Relaxed structures from a DFT study of these cases:
- an O vacancy with added N near the interface of amorphous Al2O3 on amorphous InGaZn4O7
- an O vacancy near the interface of amorphous Al2O3 on amorphous InGaZn4O7

They can include metastable forms and reference structures, such as a clean host or a free molecule. Learned potentials proposed many of the starting structures, and made any amorphous part.

A periodic cell (Al52Ga11In11NO154Zn44, charge -1), relaxed in r2SCAN:
273
Lattice="11 0 0 0 11 0 0 0 25.5228" pbc="T T T"
Al 3.616 1.332 0.035
Zn 3.541 4.376 0.054
Zn 0.551 1.32 0.2
O 5.501 3.88 0.186
O 8.552 7.726 0.167
Al 10.668 4.559 0.355
Zn 2.215 6.972 0.417
Zn 5.077 8.617 0.389
Ga 6.639 0.474 0.532
Zn 10.499 7.883 0.475
O 7.001 9.705 0.575
In 7.551 5.792 0.685
O 3.199 8.833 0.794
Zn 8.613 2.268 1.447
O 2.971 5.582 1.44
O 5.993 7.178 1.43
O 3.943 1.839 1.698
O 10.422 1.529 1.823
O 6.867 1.335 2.136
O 7.754 3.949 2.066
O 10.84 4.444 2.144
O 0.872 7.579 2.104
In 7.743 8.429 2.116
In 5.693 3.166 2.277
Zn 4.444 6.496 2.385
O 8.654 6.562 2.549
Zn 1.34 5.67 2.594
Zn 2.365 8.893 2.644
Zn 10.752 10.856 2.786
O 9.548 9.338 2.913
O 1.685 10.673 2.961
Ga 3.053 0.931 3.066
Zn 0.326 2.735 3.165
O 4.838 4.845 3.304
In 8.943 4.787 3.632
Zn 10.484 7.679 3.552
O 3.798 7.9 3.611
O 6.955 9.594 3.62
O 2.154 2.412 3.797
Zn 6.286 0.624 3.89
O 4.389 10.97 3.863
O 5.514 2.51 4.364
O 1.956 5.454 4.444
Zn 5.297 8.912 4.431
Ga 8.641 10.017 4.563
O 10.193 3.325 4.699
In 3.411 3.812 4.685
O 10.278 0.153 4.752
Zn 5.734 5.698 4.799
O 0.903 8.359 4.862
O 9.961 6.258 4.997
Zn 2.592 7.308 5.059
O 7.696 0.444 5.347
O 7.563 4.987 5.26
Zn 0.935 10.289 5.345
O 6.322 7.342 5.515
In 0.378 4.79 5.728
O 8.911 8.592 5.696
Zn 4.276 0.396 5.777
Zn 9.445 1.574 5.895
Ga 8.094 6.84 5.871
O 4.66 4.629 6.081
O 2.427 0.178 6.229
In 6.459 3.204 6.175
O 5.225 9.739 6.182
O 1.865 3.558 6.602
In 10.697 7.896 6.605
O 3.267 7.789 6.789
Zn 6.724 10.804 6.945
O 5.417 1.44 7.015
Zn 1.557 1.637 7.036
O 8.218 2.46 7.149
Zn 5.33 8.153 7.228
O 0.584 6.136 7.391
O 0.617 9.563 7.378
O 10.721 1.489 7.543
Zn 2.661 9.543 7.573
O 8.736 6.889 7.673
Zn 4.707 5.093 7.957
Zn 2.402 6.747 8.141
O 6.276 4.041 8.193
Zn 9.725 2.873 8.532
Ga 1.98 3.856 8.472
O 5.586 6.763 8.508
O 6.86 9.637 8.474
Zn 4.273 1.219 8.568
Zn 0.004 10.889 8.655
Zn 7.043 2.371 8.801
Zn 7.299 5.65 8.837
O 2.588 2.149 8.855
Zn 10.221 5.715 8.887
O 3.88 10.341 8.888
O 3.122 5.155 9.03
In 8.454 8.495 9.201
O 0.349 3.969 9.282
O 8.774 4.496 9.344
O 2.146 8.062 9.48
O 9.517 10.212 9.743
O 5.721 1.436 9.923
O 8.594 2.085 10.101
O 10.289 7.277 10.055
Zn 5.752 10.245 10.059
O 1.157 0.05 10.246
O 7.504 7.085 10.421
Zn 5.526 7.253 10.378
In 2.85 9.687 10.659
Ga 1.002 7.386 10.754
Ga 8.557 0.42 10.872
In 2.146 1.774 10.955
Ga 8.433 3.738 11.117
O 4.742 8.846 11.157
O 6.61 3.966 11.346
Zn 0.367 4.444 11.272
Zn 3.428 5.167 11.293
Ga 5.416 2.542 11.355
O 3.711 3.243 11.432
O 7.153 10.44 11.42
O 1.64 5.829 11.45
Zn 10.805 10.059 11.457
O 3.513 0.388 11.756
O 9.602 5.02 11.838
Zn 8.938 6.979 11.762
O 1.225 8.801 11.922
O 4.937 6.179 11.983
O 0.707 2.741 12.122
O 9.775 0.476 12.246
O 9.441 8.695 12.568
Zn 6.491 5.339 12.791
O 8.467 2.705 12.891
Zn 4.826 7.979 12.915
O 5.645 1.706 13.108
Zn 7.813 9.627 13.057
Ga 10.198 2.062 13.152
Al 4.132 0.634 13.357
O 7.996 6.278 13.625
Zn 0.113 8.505 13.61
Zn 9.793 5.435 13.807
O 3.195 7.663 13.956
Ga 7.147 2.431 14.124
Zn 1.568 2.85 14.091
Zn 4.365 3.265 14.094
O 6.359 8.395 14.087
O 3.16 1.737 14.22
O 2.859 4.469 14.227
O 4.272 10.113 14.258
O 0.229 1.359 14.439
O 10.563 3.802 14.409
O 6.218 4.08 14.364
O 0.045 6.801 14.384
O 7.213 10.694 14.613
O 1.242 9.747 14.654
Al 2.955 6.158 14.773
Al 2.866 9.136 14.895
Al 7.53 7.35 14.985
Al 5.771 9.822 15.241
Al 0.373 0.04 15.497
O 7.821 1.91 15.796
Al 8.132 0.189 15.999
O 4.338 5.694 15.952
O 8.812 7.975 15.984
O 9.732 10.479 15.951
Al 10.797 3.852 16.132
Al 5.934 4.774 16.058
Al 0.327 6.704 16.116
O 4.601 3.25 16.212
O 6.743 6.388 16.213
O 1.499 3.181 16.307
Al 2.948 4.259 16.323
N 1.956 5.981 16.278
O 3.159 8.789 16.549
O 5.342 0.21 16.552
O 10.111 5.482 16.641
O 6.192 8.892 16.692
O 0.941 0.454 17.042
O 7.417 4.191 16.995
Al 9.741 9.016 16.972
O 0.339 8.257 17.061
Al 4.848 1.783 17.166
O 9.884 2.92 17.261
Al 7.993 2.578 17.525
Al 1.584 1.922 17.577
Al 8.575 5.404 17.57
Al 3.385 6.316 17.551
O 7.717 10.942 17.734
Al 6.367 7.444 17.767
Al 1.949 8.745 17.788
O 3.28 1.526 17.98
Al 6.033 10.214 17.96
O 3.206 4.563 18.092
O 6.193 2.344 18.235
O 4.996 6.49 18.421
O 7.723 6.586 18.587
O 2.47 7.311 18.674
O 9.522 9.454 18.696
O 2.181 10.06 18.92
O 1.091 2.879 18.986
O 8.803 1.879 19.067
Al 10.2 3.077 19.119
O 9.153 4.573 19.126
O 5.952 8.795 19.088
Al 8.93 0.122 19.237
O 5.085 0.129 19.333
Al 3.318 0.347 19.308
Al 2.528 4.103 19.643
Al 5.758 3.064 19.761
O 6.445 4.662 20.094
O 1.131 5.305 20.057
Al 5.186 5.901 20.079
Al 10.002 8.502 20.08
O 3.966 3.004 20.202
Al 8.152 5.625 20.166
O 0.718 8.404 20.239
O 10.684 0.264 20.312
Al 1.992 6.995 20.352
O 9.323 6.99 20.47
Al 1.175 10.146 20.482
Al 5.03 8.615 20.584
O 7.773 10.79 20.574
O 3.58 5.521 20.663
Al 6.118 0.297 20.847
O 2.465 0.41 20.866
O 10.488 3.055 20.968
O 3.314 8.313 21.022
O 5.976 2.022 21.184
O 5.847 7.126 21.196
Al 0.51 4.414 21.426
Al 10.735 1.453 21.69
O 9.518 9.175 21.667
O 5.31 9.96 21.671
Al 4.357 2.553 21.91
O 2.12 3.79 22.014
O 8.351 5.548 22.036
O 1.825 6.62 22.156
Al 9.026 7.295 22.199
Al 8.417 10.477 22.252
O 0.948 10.064 22.429
Al 3.267 5.304 22.515
Al 2.348 0.304 22.647
O 9.231 1.127 22.553
O 3.989 1.105 22.835
O 4.704 4.039 22.847
Al 2.98 8.036 22.782
O 1.066 1.623 22.947
O 6.848 0.281 23.041
O 10.75 4.83 22.983
O 7.623 7.929 23.008
Al 5.972 7.19 23.091
O 4.21 6.782 23.181
O 10.43 7.481 23.295
O 7.534 3.362 23.414
Al 8.925 4.582 23.358
Al 10.615 9.291 23.413
Al 5.079 10.525 23.408
O 3.27 9.803 23.508
Al 7.889 1.643 23.575
Al 0.81 6.343 23.682
Al 1.632 3.257 23.765
O 8.97 9.931 23.922
Al 6.029 4.201 24.028
O 2.26 5.062 24.092
O 5.745 8.83 24.105
O 6.543 5.858 24.217
O 1.935 7.835 24.25
Al 7.696 8.87 24.561
O 3.015 2.725 24.753
Al 2.115 9.544 25.021
O 5.044 0.374 25.113
O 0.387 3.149 25.107
O 9.058 4.712 25.14
O 0.294 9.504 25.13
O 8.006 1.461 25.299
O 2.165 0.314 25.432
O 0.328 6.128 25.448

A periodic cell (Al52Ga11In11NO154Zn44, charge +1), relaxed in r2SCAN:
273
Lattice="11 0 0 0 11 0 0 0 25.5228" pbc="T T T"
O 2.17 0.324 0.022
Al 3.611 1.357 0.062
Zn 3.555 4.39 0.055
Zn 0.542 1.323 0.219
O 5.503 3.876 0.169
O 8.556 7.76 0.182
Al 10.68 4.572 0.365
Zn 2.241 6.977 0.392
Zn 10.511 7.904 0.447
Zn 5.083 8.647 0.398
Ga 6.636 0.507 0.516
O 6.991 9.736 0.594
In 7.558 5.82 0.672
O 3.201 8.845 0.8
Zn 8.615 2.308 1.434
O 2.987 5.6 1.445
O 6.011 7.204 1.44
O 3.947 1.88 1.717
O 10.418 1.558 1.848
O 6.868 1.369 2.126
O 7.757 3.987 2.071
O 0.873 7.602 2.093
In 7.746 8.453 2.131
O 10.85 4.468 2.155
In 5.699 3.196 2.27
Zn 4.46 6.519 2.38
Zn 1.352 5.698 2.589
O 8.701 6.602 2.574
Zn 2.363 8.893 2.639
Zn 10.714 10.893 2.798
O 9.543 9.36 2.965
Ga 3.051 0.95 3.058
O 1.671 10.676 3.056
Zn 0.337 2.772 3.177
O 4.88 4.879 3.319
Zn 10.485 7.676 3.527
In 8.952 4.817 3.641
O 3.8 7.904 3.626
O 6.956 9.582 3.665
Zn 6.317 0.613 3.845
O 2.159 2.422 3.826
O 4.406 10.973 3.817
O 5.47 2.506 4.388
Zn 5.259 8.962 4.439
O 1.958 5.456 4.45
Ga 8.657 10.014 4.611
O 10.208 3.366 4.719
In 3.443 3.841 4.652
O 10.298 0.161 4.8
Zn 5.752 5.765 4.82
O 0.944 8.376 4.843
O 9.965 6.31 5.048
Zn 2.62 7.287 5.079
Zn 1.059 10.329 5.168
O 7.676 0.443 5.349
O 7.572 5.018 5.274
O 6.371 7.389 5.57
Zn 4.321 0.55 5.686
In 0.388 4.825 5.754
O 8.933 8.648 5.821
Zn 9.447 1.582 5.894
Ga 8.146 6.864 5.915
O 4.657 4.672 6.08
O 2.464 0.25 6.171
In 6.463 3.251 6.159
O 5.056 9.764 6.21
In 10.778 7.96 6.591
O 1.845 3.577 6.666
O 3.292 7.711 6.832
Zn 6.657 10.792 6.895
O 5.423 1.464 7.042
Zn 1.525 1.656 6.976
O 8.22 2.481 7.116
Zn 5.378 8.147 7.231
O 0.6 6.17 7.432
Zn 2.873 9.601 7.372
O 0.825 9.476 7.487
O 10.731 1.488 7.589
O 8.757 6.879 7.74
Zn 4.7 5.127 7.949
O 6.259 4.031 8.202
Zn 2.358 6.809 8.223
O 6.787 9.61 8.413
Zn 4.234 1.184 8.549
Zn 9.713 2.873 8.511
Ga 1.981 3.824 8.52
O 5.62 6.754 8.529
Zn 0.084 10.842 8.614
Zn 6.996 2.318 8.731
Zn 7.318 5.62 8.824
O 2.594 2.133 8.937
Zn 10.257 5.728 8.922
O 3.876 10.299 8.908
O 3.138 5.113 9.109
In 8.375 8.503 9.145
O 8.809 4.471 9.316
O 0.411 4.016 9.421
O 9.553 10.135 9.685
O 5.702 1.37 9.901
O 2.425 7.703 9.878
O 8.56 2.035 10.032
Zn 5.737 10.235 10.037
O 1.2 10.973 10.242
O 10.46 7.115 10.269
O 7.553 7.079 10.427
Zn 5.555 7.294 10.374
In 2.877 9.62 10.665
Ga 8.592 0.378 10.804
In 2.149 1.703 11.003
Ga 1.105 7.263 11.037
Ga 8.422 3.666 11.053
Zn 3.546 5.092 11.085
O 4.805 8.867 11.219
O 6.608 3.895 11.327
O 7.202 10.377 11.336
Ga 5.466 2.428 11.357
Zn 0.383 4.404 11.367
Zn 10.825 10.019 11.378
O 3.779 3.192 11.6
Zn 8.997 6.949 11.748
O 9.575 4.925 11.827
O 3.461 0.308 11.86
O 4.934 6.146 11.918
O 1.742 5.746 12.024
O 1.208 8.807 12.031
O 9.815 0.456 12.159
O 0.774 2.711 12.2
Zn 6.449 5.296 12.74
O 9.389 8.658 12.651
O 8.448 2.625 12.86
Zn 4.804 7.893 12.929
Zn 7.745 9.614 13.014
O 5.662 1.588 13.107
Ga 10.204 1.999 13.163
Al 4.121 0.508 13.453
O 7.939 6.232 13.627
Zn 0.024 8.648 13.634
Zn 4.353 3.247 13.786
Zn 9.451 5.072 13.778
Al 2.246 5.963 13.795
O 3.094 7.504 13.8
Ga 7.121 2.406 14.105
O 6.349 8.357 14.097
Zn 1.62 2.641 14.181
O 10.801 6.692 14.194
O 0.326 1.153 14.305
O 6.174 4.057 14.318
O 2.89 4.394 14.269
O 3.285 1.686 14.359
O 10.421 3.624 14.416
O 4.2 9.956 14.376
O 7.194 10.66 14.606
Al 2.846 8.824 14.927
O 1.234 9.553 14.852
Al 7.519 7.322 14.983
N 0.953 6.016 15.107
Al 5.778 9.771 15.265
Al 0.391 10.982 15.53
O 7.83 1.915 15.773
O 8.991 7.914 15.906
O 9.71 10.48 15.931
Al 8.109 0.207 15.975
Al 5.891 4.775 16.038
O 4.27 5.708 16.008
Al 10.633 6.971 16.003
Al 10.86 4.058 16.06
Al 3.176 4.241 16.146
O 1.556 3.303 16.206
O 4.696 3.253 16.249
O 6.754 6.389 16.236
O 5.35 0.157 16.56
O 9.913 5.529 16.649
O 3.084 8.241 16.569
O 6.294 8.865 16.704
O 0.899 0.554 17.031
O 7.355 4.171 16.992
O 0.215 8.266 17.105
Al 9.644 9.123 17.056
Al 4.895 1.761 17.163
O 9.953 3.06 17.212
Al 1.6 2.022 17.484
Al 8.043 2.597 17.486
Al 3.555 6.508 17.473
Al 8.481 5.341 17.645
O 7.756 10.897 17.704
O 2.922 4.801 17.842
Al 6.399 7.446 17.825
Al 1.839 8.605 17.834
O 3.281 1.541 17.905
Al 6.073 10.218 17.986
O 6.242 2.297 18.246
O 5.031 6.499 18.471
O 7.744 6.606 18.623
O 2.395 7.18 18.646
O 9.459 9.446 18.761
O 2.19 10.015 18.801
O 1.128 2.95 18.903
O 8.882 1.871 18.965
Al 10.241 3.106 19.067
O 5.946 8.8 19.092
Al 3.295 0.329 19.212
O 9.107 4.542 19.164
O 5.063 0.128 19.302
Al 8.948 0.145 19.275
Al 2.481 4.201 19.449
Al 5.758 3.098 19.726
O 3.945 3.155 20.047
O 6.453 4.689 20.105
O 1.117 5.285 20.079
Al 5.189 5.919 20.14
Al 9.995 8.483 20.114
Al 8.158 5.617 20.227
O 0.72 8.4 20.154
O 10.668 0.25 20.282
Al 2.012 6.955 20.362
Al 1.17 10.136 20.424
O 9.331 6.973 20.512
O 3.545 5.596 20.64
Al 5.022 8.643 20.6
O 7.736 10.853 20.566
O 2.44 0.408 20.769
Al 6.069 0.358 20.852
O 10.546 3.019 20.916
O 3.291 8.341 20.994
O 5.86 2.072 21.152
O 5.847 7.162 21.221
Al 0.573 4.343 21.437
Al 10.733 1.431 21.677
O 9.497 9.191 21.67
O 5.286 9.998 21.667
Al 4.197 2.661 21.827
O 2.206 3.737 22.047
O 8.349 5.551 22.081
O 1.815 6.637 22.16
Al 9.012 7.293 22.237
Al 8.384 10.497 22.245
O 0.947 10.057 22.362
O 9.22 1.142 22.529
Al 3.274 5.342 22.529
Al 2.342 0.316 22.573
O 3.937 1.162 22.757
O 4.705 4.1 22.803
Al 2.955 8.08 22.772
O 1.056 1.611 22.937
O 6.826 0.326 23.021
O 10.783 4.789 22.974
O 7.615 7.944 23.036
Al 5.956 7.227 23.122
O 4.191 6.836 23.176
O 10.428 7.495 23.303
O 7.539 3.377 23.412
Al 8.953 4.563 23.37
Al 10.606 9.318 23.394
Al 5.058 10.581 23.399
O 3.245 9.858 23.503
Al 7.889 1.661 23.572
Al 0.81 6.352 23.682
Al 1.636 3.254 23.789
O 8.955 9.961 23.913
Al 6.023 4.216 24.004
O 2.262 5.082 24.095
O 5.734 8.879 24.11
O 6.509 5.881 24.236
O 1.927 7.869 24.249
Al 7.691 8.903 24.576
O 3.018 2.736 24.764
Al 2.114 9.579 25.033
O 5.038 0.426 25.093
O 0.387 3.151 25.122
O 9.07 4.727 25.146
O 0.289 9.55 25.104
O 8.02 1.476 25.295
O 0.335 6.141 25.446

A periodic cell (Al52Ga11In11NO154Zn44, charge +2, net moment 1 μB), relaxed in r2SCAN:
273
Lattice="11 0 0 0 11 0 0 0 25.5228" pbc="T T T"
Al 3.616 1.352 0.052
Zn 3.547 4.379 0.06
Zn 0.549 1.329 0.22
O 5.506 3.893 0.182
O 8.551 7.74 0.188
Al 10.681 4.567 0.369
Zn 2.231 6.981 0.415
Zn 5.081 8.645 0.419
Ga 6.634 0.494 0.526
Zn 10.504 7.894 0.459
O 6.984 9.721 0.606
In 7.552 5.805 0.686
O 3.198 8.844 0.806
Zn 8.613 2.308 1.426
O 2.983 5.588 1.447
O 6.012 7.19 1.444
O 3.935 1.889 1.706
O 10.415 1.556 1.842
O 6.866 1.37 2.127
O 7.749 3.98 2.08
O 0.877 7.593 2.089
In 7.742 8.439 2.141
O 10.845 4.461 2.16
In 5.691 3.188 2.277
Zn 4.458 6.505 2.379
Zn 1.349 5.686 2.589
O 8.712 6.599 2.585
Zn 2.357 8.893 2.648
Zn 10.714 10.889 2.792
O 9.54 9.356 2.963
O 1.67 10.679 3.044
Ga 3.049 0.95 3.051
Zn 0.338 2.764 3.175
O 4.883 4.872 3.328
Zn 10.483 7.668 3.514
In 8.952 4.808 3.641
O 3.801 7.895 3.617
O 6.956 9.567 3.677
Zn 6.331 0.586 3.826
O 2.159 2.421 3.829
O 4.414 10.961 3.784
O 5.435 2.483 4.405
O 1.955 5.452 4.448
Zn 5.237 8.974 4.431
Ga 8.668 10.007 4.613
O 10.206 3.359 4.721
In 3.442 3.845 4.655
O 10.304 0.156 4.795
Zn 5.747 5.775 4.824
O 0.954 8.375 4.815
O 9.963 6.311 5.054
Zn 2.623 7.278 5.068
Zn 1.069 10.331 5.178
O 7.68 0.439 5.338
O 7.568 5.013 5.27
Zn 4.353 0.608 5.639
O 6.378 7.395 5.571
In 0.384 4.832 5.749
O 8.941 8.651 5.837
Zn 9.448 1.592 5.861
Ga 8.152 6.864 5.908
O 2.496 0.291 6.136
O 4.662 4.671 6.089
In 6.462 3.262 6.15
O 5.014 9.777 6.206
In 10.799 7.968 6.568
O 1.843 3.608 6.675
O 3.31 7.703 6.814
Zn 1.543 1.688 6.93
Zn 6.65 10.775 6.868
O 5.453 1.466 7.045
O 8.222 2.472 7.107
Zn 5.39 8.139 7.217
Zn 2.947 9.623 7.3
O 0.606 6.182 7.431
O 0.869 9.5 7.414
O 10.75 1.51 7.553
O 8.734 6.857 7.738
Zn 4.704 5.125 7.961
O 6.265 4.026 8.213
Zn 2.378 6.826 8.211
O 6.763 9.586 8.383
Zn 4.237 1.189 8.523
Zn 9.725 2.866 8.471
Ga 1.983 3.857 8.526
O 5.622 6.758 8.539
Zn 0.098 10.845 8.533
Zn 6.991 2.284 8.685
Zn 7.322 5.621 8.778
O 2.616 2.162 8.914
Zn 10.292 5.736 8.916
O 3.865 10.315 8.902
O 3.146 5.133 9.123
In 8.329 8.462 9.132
O 8.84 4.468 9.25
O 0.44 4.024 9.48
O 9.537 10.112 9.586
O 5.712 1.374 9.885
O 2.427 7.692 9.876
O 8.585 2.028 10.048
Zn 5.689 10.21 9.998
O 1.154 10.991 10.19
O 10.453 7.119 10.267
O 7.555 7.031 10.444
Zn 5.557 7.285 10.391
In 2.848 9.629 10.642
Ga 8.543 0.317 10.688
In 2.116 1.718 10.926
Ga 8.444 3.712 10.945
Ga 1.105 7.248 11.034
Zn 3.477 5.19 11.121
O 4.77 8.861 11.202
Zn 10.783 9.937 11.233
Ga 5.456 2.464 11.308
O 6.661 3.875 11.344
O 7.198 10.284 11.255
Zn 0.404 4.425 11.438
O 3.785 3.26 11.602
O 3.411 0.356 11.811
O 9.56 4.909 11.829
Zn 9.018 6.905 11.76
O 4.936 6.151 11.958
O 1.176 8.837 11.956
O 9.708 0.293 12.126
O 1.719 5.782 12.078
O 0.696 2.631 12.159
Zn 6.449 5.278 12.726
O 9.352 8.566 12.708
Zn 4.737 7.917 12.929
O 5.667 1.556 13.009
Ga 10.186 1.802 12.995
Zn 7.736 9.589 12.977
O 8.564 2.723 13.053
Al 4.101 0.622 13.383
Zn 0.042 8.67 13.588
Zn 4.221 3.426 13.657
O 7.924 6.099 13.73
Zn 9.253 4.729 13.763
O 3.014 7.678 13.783
Al 2.031 6.182 13.984
Ga 7.091 2.221 14.069
Zn 1.511 2.754 14.146
O 6.348 8.373 14.062
O 3.245 1.827 14.274
O 6.163 3.931 14.273
O 2.728 4.492 14.316
O 0.363 6.853 14.335
O 4.237 10.091 14.282
O 0.059 1.395 14.499
O 10.802 4.047 14.476
O 7.173 10.74 14.546
O 1.194 9.809 14.671
Al 2.803 9.086 14.843
Al 7.419 7.268 14.988
Al 5.762 9.803 15.216
Al 0.281 0.049 15.534
O 7.786 1.904 15.81
Al 10.661 6.995 15.908
O 8.965 7.744 15.922
O 9.629 10.41 15.916
Al 8.047 0.185 16
Al 6.156 4.572 15.977
O 3.819 6.008 15.99
N 2.394 6.313 15.957
O 6.399 6.333 16.103
Al 10.879 3.9 16.182
Al 3.072 4.228 16.195
O 1.56 3.239 16.32
O 4.719 3.431 16.308
O 5.39 0.203 16.549
O 3.1 8.796 16.514
O 6.396 8.876 16.641
O 10.286 5.522 16.76
O 7.631 4.226 16.898
O 0.244 8.302 16.997
Al 9.623 9.053 17.039
O 0.835 0.536 17.055
Al 4.906 1.815 17.155
O 9.927 2.992 17.289
Al 8.069 2.57 17.514
Al 1.607 1.949 17.581
Al 8.759 5.334 17.695
Al 3.382 6.341 17.72
Al 1.875 8.761 17.742
O 7.736 10.943 17.75
Al 6.321 7.39 17.752
O 3.313 1.527 17.913
O 2.998 4.636 17.989
Al 6.066 10.213 17.976
O 6.261 2.413 18.195
O 4.99 6.422 18.465
O 7.761 6.569 18.454
O 2.35 7.328 18.658
O 9.471 9.45 18.732
O 2.149 10.077 18.867
O 1.121 2.875 19
O 5.846 8.755 19.012
O 8.834 1.889 19.053
Al 10.245 3.053 19.177
O 9.193 4.565 19.236
Al 8.947 0.144 19.291
O 5.11 0.152 19.316
Al 3.33 0.336 19.267
Al 2.5 4.123 19.625
Al 5.797 3.084 19.748
O 3.993 3.07 20.122
O 6.479 4.688 20.097
O 1.098 5.306 20.073
Al 9.967 8.525 20.127
Al 8.136 5.623 20.227
Al 5.187 5.891 20.151
O 0.681 8.418 20.23
O 10.662 0.268 20.297
Al 1.937 7.012 20.371
O 9.206 7.048 20.471
Al 1.166 10.159 20.461
O 3.546 5.546 20.631
Al 5.001 8.62 20.58
O 7.755 10.792 20.581
O 2.464 0.42 20.818
Al 6.109 0.323 20.895
O 10.523 3.023 20.995
O 3.279 8.324 20.999
O 5.965 2.056 21.165
O 5.853 7.15 21.194
Al 0.525 4.396 21.455
Al 10.744 1.422 21.727
O 9.513 9.2 21.7
O 5.289 9.959 21.661
Al 4.324 2.601 21.871
O 2.158 3.78 22.004
O 8.372 5.554 22.069
O 1.811 6.63 22.16
Al 9.004 7.304 22.234
Al 8.391 10.481 22.276
O 0.933 10.098 22.394
Al 3.261 5.324 22.521
Al 2.359 0.32 22.611
O 9.221 1.125 22.555
O 3.993 1.125 22.776
O 4.715 4.081 22.807
Al 2.963 8.061 22.78
O 6.821 0.309 23.006
O 1.083 1.625 22.958
O 10.764 4.819 23
O 7.607 7.957 23.026
Al 5.958 7.223 23.119
O 4.2 6.812 23.154
O 10.427 7.494 23.297
O 7.534 3.379 23.412
Al 8.941 4.573 23.384
Al 10.605 9.316 23.413
Al 5.061 10.544 23.409
O 3.248 9.838 23.503
Al 7.878 1.66 23.572
Al 0.808 6.353 23.694
Al 1.645 3.259 23.779
O 8.951 9.95 23.943
Al 6.025 4.22 24.021
O 2.265 5.069 24.088
O 5.728 8.859 24.12
O 6.53 5.88 24.223
O 1.934 7.854 24.253
Al 7.688 8.885 24.591
O 3.045 2.731 24.732
Al 2.114 9.568 25.037
O 5.039 0.402 25.103
O 0.407 3.157 25.125
O 0.292 9.531 25.119
O 9.063 4.71 25.162
O 8.001 1.472 25.293
O 2.171 0.325 25.509
O 0.334 6.136 25.452
